Relaxed structures: F-43m InSb(110) on Fm-3m SrF2(110)

3 cells of InSb(110) on 4 of SrF2(110), with [1-1-2] along [1-10]; the film is strained by +2.1% and +2.1% in the plane and −1.5% along its normal. The learned potential PET-MAD placed the film on the substrate, for up to three pairs of terminations. DFT then relaxed up to 6 Å on each side of the interface, with the rest of the substrate held and the rest of the film rigid, and the same atoms of each slab alone.

The interface (72 F, 30 In, 30 Sb and 36 Sr atoms), relaxed in r2SCAN+rVV10:
168
Lattice="8.1655 0 0 0 11.5477 0 0 0 53.76" pbc="T T F"
F 2.042 1.354 6.823
F 6.125 1.354 6.823
F 2.042 4.419 6.816
F 6.125 4.419 6.816
F 2.042 7.128 6.823
F 6.125 7.128 6.823
F 2.042 10.193 6.816
F 6.125 10.193 6.816
Sr 0 0 6.951
Sr 4.083 0 6.951
Sr 0 5.774 6.951
Sr 4.083 5.774 6.951
Sr 2.04 2.887 8.775
Sr 6.123 2.887 8.775
Sr 2.04 8.661 8.775
Sr 6.123 8.661 8.775
F 0.001 1.447 8.863
F 4.084 1.447 8.863
F 0.001 4.326 8.862
F 4.083 4.326 8.862
F 0.001 7.221 8.863
F 4.084 7.221 8.863
F 0.001 10.1 8.862
F 4.083 10.1 8.862
Sr -0.001 0 10.9
Sr 4.082 0 10.9
F 2.042 1.446 10.866
F 6.125 1.446 10.866
F 2.042 4.326 10.864
F 6.125 4.326 10.864
Sr -0.001 5.774 10.9
Sr 4.082 5.774 10.9
F 2.042 7.22 10.866
F 6.125 7.22 10.866
F 2.042 10.1 10.864
F 6.125 10.1 10.864
F 0 1.444 12.921
F 4.083 1.444 12.921
Sr 2.041 2.887 12.921
Sr 6.124 2.887 12.921
F 0 4.33 12.921
F 4.083 4.33 12.921
F 0 7.217 12.921
F 4.083 7.217 12.921
Sr 2.041 8.661 12.921
Sr 6.124 8.661 12.921
F 0 10.104 12.921
F 4.083 10.104 12.921
Sr 0 0 14.962
Sr 4.083 0 14.962
F 2.041 1.444 14.962
F 6.124 1.444 14.962
F 2.041 4.33 14.962
F 6.124 4.33 14.962
Sr 0 5.774 14.962
Sr 4.083 5.774 14.962
F 2.041 7.217 14.962
F 6.124 7.217 14.962
F 2.041 10.104 14.962
F 6.124 10.104 14.962
F 0 1.444 17.004
F 4.083 1.444 17.004
Sr 2.041 2.887 17.004
Sr 6.124 2.887 17.004
F 0 4.33 17.004
F 4.083 4.33 17.004
F 0 7.217 17.004
F 4.083 7.217 17.004
Sr 2.041 8.661 17.004
Sr 6.124 8.661 17.004
F 0 10.104 17.004
F 4.083 10.104 17.004
F 2.04 1.417 19.007
F 6.119 1.454 19.029
F 2.034 4.332 19.012
Sr 4.079 5.792 19.047
F 6.124 7.223 19.048
F 2.037 10.104 19.035
F 6.12 10.1 19.04
Sr 4.095 11.534 19.014
Sr 8.146 11.533 19.001
F 6.13 4.341 19.113
Sr 0 5.797 19.075
F 2.034 7.221 19.064
F 4.105 1.474 21.022
F 8.133 1.463 20.995
Sr 2.031 2.818 20.975
F 8.159 10.126 21.046
Sr 6.129 2.908 21.144
F 4.113 7.25 21.058
F 8.104 7.238 21.113
Sr 2.032 8.685 21.129
F 4.072 10.137 21.058
F 0.19 4.39 21.242
F 3.912 4.361 21.173
Sr 6.111 8.706 21.156
F 1.994 1.49 22.95
F 6.124 4.55 22.861
F 2.028 7.041 22.919
Sr 8.163 0.027 22.97
Sr 4.077 0.067 23.009
F 2.049 10.243 23.037
F 6.146 1.434 23.094
Sr 4.114 5.874 23.054
F 6.103 10.255 23.069
Sr 8.091 5.901 23.172
F 6.082 7.278 23.191
F 2.112 4.786 24.466
Sb 8.149 9.044 26.002
Sb 2.703 1.315 26.073
Sb 5.492 5.199 26.154
In 2.812 4.152 26.407
In 5.677 7.936 26.802
In 0.246 0.183 26.886
In 3.895 0.497 28.491
In 6.698 4.353 28.539
Sb 1.228 5.303 28.489
In 1.177 8.175 28.458
Sb 6.595 1.483 28.567
Sb 3.87 9.184 28.558
In 8.04 0.475 30.804
Sb 2.567 1.457 30.803
In 2.596 4.324 30.804
Sb 5.289 5.306 30.803
In 5.318 8.173 30.804
Sb 8.011 9.155 30.803
In 3.957 0.475 33.078
Sb 6.65 1.457 33.078
In 6.679 4.324 33.078
Sb 1.206 5.306 33.078
In 1.235 8.173 33.078
Sb 3.928 9.155 33.078
In 8.04 0.475 35.352
Sb 2.567 1.457 35.352
In 2.596 4.324 35.352
Sb 5.289 5.306 35.352
In 5.318 8.173 35.352
Sb 8.011 9.155 35.352
In 3.957 0.475 37.627
Sb 6.65 1.457 37.626
In 6.679 4.324 37.627
Sb 1.206 5.306 37.626
In 1.235 8.173 37.627
Sb 3.928 9.155 37.626
In 8.04 0.475 39.901
Sb 2.567 1.457 39.901
In 2.596 4.324 39.901
Sb 5.289 5.306 39.901
In 5.318 8.173 39.901
Sb 8.011 9.155 39.901
In 3.957 0.475 42.175
Sb 6.65 1.457 42.175
In 6.679 4.324 42.175
Sb 1.206 5.306 42.175
In 1.235 8.173 42.175
Sb 3.928 9.155 42.175
Sb 2.526 1.481 44.428
Sb 5.248 5.33 44.428
Sb 7.97 9.18 44.428
In 8.005 0.496 44.498
In 2.561 4.345 44.498
In 5.283 8.194 44.498
In 4.334 0.189 46.14
In 7.055 4.038 46.14
In 1.612 7.887 46.14
Sb 6.792 1.339 46.944
Sb 1.348 5.189 46.944
Sb 4.07 9.038 46.944

The strained slab of F-43m InSb(110) alone (30 In and 30 Sb atoms), relaxed in r2SCAN+rVV10:
60
Lattice="8.1655 0 0 0 11.5477 0 0 0 34.56" pbc="T T F"
Sb 2.698 1.326 6.816
Sb 5.419 5.174 6.816
Sb 8.14 9.025 6.818
In 0.236 0.18 7.627
In 2.958 4.028 7.627
In 5.679 7.876 7.628
In 3.891 0.486 9.26
Sb 6.587 1.467 9.346
In 6.613 4.335 9.259
Sb 1.143 5.316 9.346
In 1.17 8.184 9.26
Sb 3.865 9.166 9.346
In 8.024 0.462 11.594
Sb 2.551 1.444 11.594
In 2.58 4.311 11.594
Sb 5.272 5.293 11.594
In 5.302 8.16 11.594
Sb 7.994 9.142 11.594
In 3.941 0.462 13.868
Sb 6.633 1.444 13.868
In 6.663 4.311 13.868
Sb 1.19 5.293 13.868
In 1.219 8.16 13.868
Sb 3.912 9.142 13.868
In 8.024 0.462 16.143
Sb 2.551 1.444 16.142
In 2.58 4.311 16.143
Sb 5.272 5.293 16.142
In 5.302 8.16 16.143
Sb 7.994 9.142 16.142
In 3.941 0.462 18.417
Sb 6.633 1.444 18.417
In 6.663 4.311 18.417
Sb 1.19 5.293 18.417
In 1.219 8.16 18.417
Sb 3.912 9.142 18.417
In 8.024 0.462 20.691
Sb 2.551 1.444 20.691
In 2.58 4.311 20.691
Sb 5.272 5.293 20.691
In 5.302 8.16 20.691
Sb 7.994 9.142 20.691
In 3.941 0.462 22.966
Sb 6.633 1.444 22.965
In 6.663 4.311 22.966
Sb 1.19 5.293 22.965
In 1.219 8.16 22.966
Sb 3.912 9.142 22.965
Sb 2.51 1.468 25.218
Sb 5.232 5.317 25.218
Sb 7.953 9.166 25.218
In 7.988 0.483 25.288
In 2.544 4.332 25.288
In 5.266 8.181 25.288
In 4.317 0.176 26.93
In 7.039 4.025 26.93
In 1.595 7.874 26.93
Sb 6.775 1.326 27.734
Sb 1.332 5.176 27.734
Sb 4.053 9.025 27.734
